Relaxed structures: R-3m NaLuS2(10-11) on R-3m NaHF2(11-20)

4 cells of NaLuS2(10-11) on 4 of NaHF2(11-20), with [2-31-1] along [4-40-1]; the film is strained by +4.7% and −0.9% in the plane and −0.8% along its normal. The learned potential PET-MAD placed the film on the substrate, for up to three pairs of terminations. DFT then relaxed up to 6 Å on each side of the interface, with the rest of the substrate held and the rest of the film rigid, and the same atoms of each slab alone.

The interface (88 F, 44 H, 24 Lu, 68 Na and 48 S atoms), relaxed in r2SCAN+rVV10:
272
Lattice="-7.239 5.3564 0 -5.3923 -10.7129 0 0 0 51.2" pbc="T T F"
F -5.026 -8.584 6.783
H -9.004 -8.03 6.766
F -8.019 -7.476 6.785
F -7.298 -3.228 6.783
F -2.33 -3.228 6.783
H -11.276 -2.674 6.766
H -6.308 -2.674 6.766
F -10.29 -2.12 6.785
F -5.323 -2.12 6.785
F -4.602 2.129 6.783
H -8.579 2.682 6.766
F -7.594 3.237 6.785
Na -12.625 -5.352 6.887
Na -7.657 -5.352 6.887
Na -9.929 0.004 6.887
Na -4.961 0.004 6.887
Na -6.522 -8.032 8.407
Na -8.794 -2.675 8.407
Na -3.826 -2.675 8.407
Na -6.098 2.681 8.407
F -11.181 -5.799 8.515
F -6.213 -5.799 8.515
H -10.145 -5.352 8.528
H -5.178 -5.352 8.528
F -9.107 -4.905 8.511
F -4.139 -4.905 8.511
F -8.485 -0.443 8.515
F -3.517 -0.443 8.515
H -7.449 0.004 8.528
H -2.482 0.004 8.528
F -6.411 0.451 8.511
F -1.443 0.451 8.511
F -5.091 -8.462 10.17
H -9.01 -8.032 10.168
H -4.043 -8.032 10.168
F -7.959 -7.606 10.167
Na -7.663 -5.356 10.213
Na -2.696 -5.356 10.213
F -7.363 -3.105 10.17
F -2.395 -3.105 10.17
H -6.314 -2.675 10.168
H -1.347 -2.676 10.168
F -10.231 -2.25 10.167
F -5.263 -2.25 10.167
Na -4.967 0 10.213
Na 0 0 10.213
F -4.667 2.251 10.17
F -7.534 3.107 10.167
Na -6.528 -8.035 11.9
F -11.193 -5.8 11.9
F -6.226 -5.8 11.9
H -10.148 -5.356 11.9
H -5.18 -5.356 11.9
F -9.102 -4.913 11.9
F -4.134 -4.913 11.9
Na -8.799 -2.678 11.9
Na -3.832 -2.678 11.9
F -8.497 -0.444 11.9
F -3.53 -0.443 11.9
H -7.451 0 11.9
H -2.484 0 11.9
F -6.406 0.444 11.9
F -1.438 0.443 11.9
Na -6.103 2.678 11.9
F -5.09 -8.478 13.579
H -4.044 -8.035 13.579
F -7.966 -7.591 13.579
Na -7.664 -5.356 13.579
Na -2.696 -5.356 13.579
F -7.361 -3.122 13.579
F -2.394 -3.122 13.579
H -6.316 -2.678 13.579
H -1.348 -2.678 13.579
F -10.237 -2.235 13.579
F -5.27 -2.235 13.579
Na -4.968 0 13.579
Na 0 0 13.579
F -4.665 2.235 13.579
H -3.62 2.678 13.579
F -7.541 3.122 13.579
Na -6.528 -8.035 15.259
F -11.193 -5.8 15.259
F -6.226 -5.8 15.259
H -10.148 -5.356 15.259
H -5.18 -5.356 15.259
F -9.102 -4.913 15.259
F -4.134 -4.913 15.259
Na -8.799 -2.678 15.259
Na -3.832 -2.678 15.259
F -8.497 -0.444 15.259
F -3.53 -0.443 15.259
H -7.451 0 15.259
H -2.484 0 15.259
F -6.406 0.444 15.259
F -1.438 0.443 15.259
Na -6.103 2.678 15.259
F -5.09 -8.478 16.939
H -4.044 -8.035 16.939
F -7.966 -7.591 16.939
Na -7.664 -5.356 16.939
Na -2.696 -5.356 16.939
F -7.361 -3.122 16.939
F -2.394 -3.122 16.939
H -6.316 -2.678 16.939
H -1.348 -2.678 16.939
F -10.237 -2.235 16.939
F -5.27 -2.235 16.939
Na -4.968 0 16.939
Na 0 0 16.939
F -4.665 2.235 16.939
H -3.62 2.678 16.939
F -7.541 3.122 16.939
Na -6.528 -8.035 18.618
F -11.193 -5.8 18.618
F -6.226 -5.8 18.618
H -10.148 -5.356 18.618
H -5.18 -5.356 18.618
F -9.102 -4.913 18.618
F -4.134 -4.913 18.618
Na -8.799 -2.678 18.618
Na -3.832 -2.678 18.618
F -8.497 -0.444 18.618
F -3.53 -0.443 18.618
H -7.451 0 18.618
H -2.484 0 18.618
F -6.406 0.444 18.618
F -1.438 0.443 18.618
Na -6.103 2.678 18.618
F -2.381 -3.158 20.213
F -5.296 -2.192 20.239
F -4.564 2.234 20.179
F -5.067 -8.443 20.312
H -8.929 -8.021 20.303
Na -7.628 -5.32 20.33
H -6.338 -2.643 20.32
Na -5.005 0.027 20.34
Na -0.073 0.004 20.326
H -8.581 2.636 20.276
F -7.529 3.087 20.3
F -7.9 -7.544 20.408
F -7.364 -3.097 20.396
H -11.227 -2.689 20.384
Na -9.924 -0.03 20.355
F -10.186 -2.277 20.45
H -10.277 -5.266 21.896
F -9.146 -4.854 21.881
Na -3.834 -2.538 21.88
Na -5.948 2.671 21.859
F -11.246 -5.711 21.98
F -4.302 -4.878 22.003
F -3.572 -0.343 21.974
H -2.599 0.066 22.026
F -1.462 0.523 22.032
Na -6.44 -8.05 22.066
F -8.551 -0.529 22.125
H -7.46 0.004 22.119
H -5.278 -5.311 22.205
Na -8.677 -2.736 22.248
F -6.472 0.425 22.156
F -6.341 -5.808 22.458
F -2.053 -3.046 22.994
F -4.021 2.694 23.085
H -8.357 2.735 23.226
F -5.526 -2.333 23.415
F -4.706 -8.55 23.484
F -7.235 3.192 23.463
Na -8.35 -5.971 23.558
Na -2.724 -5.034 23.653
Na -0.188 0.05 23.767
H -4.202 2.051 23.832
H -4.312 -7.856 24.085
H -4.988 -2.874 24.077
Na -6.135 -0.511 24.572
F -3.744 -6.825 24.774
F -4.646 1.189 24.824
F -4.217 -3.598 24.873
Na -5.741 -5.372 25.192
S -8.232 -3.652 25.413
Na -6.902 2.599 25.474
S -7.586 -7.416 25.74
S -1.758 -0.856 25.818
S -8.447 0.453 25.86
Lu -3.034 -3.015 26.628
Lu -9.785 -1.728 26.587
Lu -3.392 1.044 26.579
Lu -9.21 -5.648 26.862
S -4.874 -1.149 27.391
S -4.392 -5.233 27.534
S -11.138 -3.892 27.458
S -5.27 2.922 27.512
Na -6.077 -7.448 28.201
Na -6.556 -3.309 28.189
Na -7.529 4.717 28.24
Na -7.037 0.596 28.287
S -8.743 -1.582 29.049
S -1.98 -2.889 29.07
S -2.442 1.149 29.077
S -8.214 -5.528 29.161
Lu -3.325 -5.072 29.912
Lu -10.134 -3.705 29.928
Lu -3.8 -1.059 29.879
Lu -4.257 2.948 29.947
S -4.701 -7.249 30.742
S -11.479 -5.91 30.742
S -5.163 -3.232 30.742
S -5.625 0.785 30.742
Na -6.409 -9.457 31.545
Na -6.87 -5.44 31.545
Na -7.332 -1.422 31.545
Na -7.794 2.595 31.545
S -8.573 -7.649 32.351
S -9.035 -3.632 32.351
S -2.72 -0.953 32.351
S -9.497 0.386 32.351
Lu -3.642 -7.142 33.182
Lu -10.419 -5.803 33.182
Lu -4.104 -3.125 33.182
Lu -4.565 0.892 33.182
S -5.026 -9.315 34.015
S -5.488 -5.298 34.015
S -5.95 -1.28 34.015
S -6.411 2.737 34.015
Na -7.195 -7.505 34.819
Na -7.657 -3.488 34.819
Na -1.341 -0.81 34.819
Na -8.119 0.529 34.819
S -9.36 -5.697 35.624
S -3.044 -3.019 35.624
S -9.822 -1.68 35.624
S -3.506 0.998 35.624
Lu -4.428 -5.191 36.456
Lu -11.206 -3.851 36.456
Lu -4.89 -1.173 36.456
Lu -5.352 2.844 36.456
S -5.813 -7.363 37.288
S -6.274 -3.346 37.288
S -6.736 0.672 37.288
S -7.198 4.689 37.288
Na -7.982 -5.553 38.092
Na -1.666 -2.875 38.092
Na -8.443 -1.536 38.092
Na -2.128 1.142 38.092
S -3.369 -5.084 38.897
S -10.146 -3.745 38.897
S -3.831 -1.067 38.897
S -4.292 2.95 38.897
Lu -4.725 -7.27 39.731
Lu -11.497 -5.923 39.726
Lu -5.181 -3.244 39.726
Lu -5.649 0.764 39.731
S -6.163 -9.469 40.516
S -6.619 -5.432 40.498
S -7.086 -1.434 40.516
S -7.542 2.603 40.498
Na -8.341 -7.677 41.451
Na -8.81 -3.577 41.481
Na -2.494 -0.899 41.481
Na -9.264 0.358 41.451
S -3.751 -7.182 42.188
S -10.492 -5.793 42.223
S -4.176 -3.115 42.223
S -4.674 0.852 42.188
Lu -5.3 -9.333 42.923
Lu -5.654 -5.357 42.859
Lu -6.224 -1.298 42.923
Lu -6.577 2.677 42.859
S -6.82 -7.451 43.867
S -7.199 -3.518 43.904
S -0.883 -0.84 43.904
S -7.743 0.583 43.867
Na -8.78 -5.647 44.38
Na -2.465 -2.969 44.38

The strained slab of R-3m NaLuS2(10-11) alone (24 Lu, 24 Na and 48 S atoms), relaxed in r2SCAN+rVV10:
96
Lattice="-7.239 5.3564 0 -5.3923 -10.7129 0 0 0 33.6" pbc="T T F"
Na -6.18 -5.286 7.19
Na -7.104 2.749 7.19
S -7.749 -7.415 7.735
S -8.671 0.62 7.736
S -8.119 -3.481 7.766
S -1.804 -0.804 7.766
Lu -9.64 -1.601 8.718
Lu -3.325 1.078 8.718
Lu -9.289 -5.572 8.775
Lu -2.973 -2.895 8.775
S -4.446 -5.14 9.398
S -11.183 -3.746 9.439
S -4.868 -1.068 9.44
S -5.37 2.895 9.398
Na -6.134 -7.357 10.13
Na -7.057 0.678 10.13
Na -6.601 -3.254 10.162
Na -7.524 4.78 10.161
S -8.334 -5.5 11.134
S -2.018 -2.822 11.134
S -8.783 -1.46 11.117
S -2.467 1.218 11.116
Lu -3.441 -5.008 11.899
Lu -10.211 -3.66 11.897
Lu -3.896 -0.982 11.897
Lu -4.365 3.027 11.899
S -4.79 -7.183 12.725
S -11.567 -5.843 12.725
S -5.251 -3.165 12.725
S -5.713 0.852 12.725
Na -6.497 -9.39 13.529
Na -6.959 -5.373 13.529
Na -7.42 -1.356 13.529
Na -7.882 2.662 13.529
S -8.662 -7.582 14.334
S -9.123 -3.565 14.334
S -2.808 -0.887 14.334
S -9.585 0.452 14.334
Lu -3.73 -7.076 15.166
Lu -10.508 -5.737 15.166
Lu -4.192 -3.058 15.166
Lu -4.654 0.959 15.166
S -5.114 -9.248 15.998
S -5.576 -5.231 15.998
S -6.038 -1.213 15.998
S -6.499 2.804 15.998
Na -7.283 -7.438 16.802
Na -7.745 -3.421 16.802
Na -1.429 -0.743 16.802
Na -8.207 0.596 16.802
S -9.448 -5.63 17.607
S -3.132 -2.952 17.607
S -9.91 -1.613 17.607
S -3.594 1.065 17.607
Lu -4.517 -5.124 18.439
Lu -11.294 -3.785 18.439
Lu -4.978 -1.106 18.439
Lu -5.44 2.911 18.439
S -5.901 -7.296 19.271
S -6.362 -3.279 19.271
S -6.824 0.738 19.271
S -7.286 4.756 19.271
Na -8.07 -5.487 20.075
Na -1.754 -2.808 20.075
Na -8.531 -1.469 20.075
Na -2.216 1.209 20.075
S -3.457 -5.018 20.88
S -10.234 -3.679 20.88
S -3.919 -1 20.88
S -4.38 3.017 20.88
Lu -4.814 -7.204 21.714
Lu -11.585 -5.856 21.709
Lu -5.269 -3.178 21.709
Lu -5.737 0.831 21.714
S -6.251 -9.402 22.5
S -6.707 -5.365 22.482
S -7.174 -1.368 22.5
S -7.63 2.67 22.482
Na -8.429 -7.61 23.434
Na -9.352 0.425 23.434
Na -8.898 -3.51 23.464
Na -2.582 -0.832 23.464
S -3.839 -7.116 24.171
S -10.58 -5.726 24.206
S -4.264 -3.048 24.206
S -4.763 0.919 24.171
Lu -5.742 -5.29 24.842
Lu -6.666 2.744 24.842
Lu -5.388 -9.266 24.907
Lu -6.312 -1.231 24.907
S -6.908 -7.384 25.851
S -7.287 -3.451 25.887
S -0.972 -0.773 25.887
S -7.831 0.65 25.851
Na -8.868 -5.581 26.364
Na -2.553 -2.903 26.364
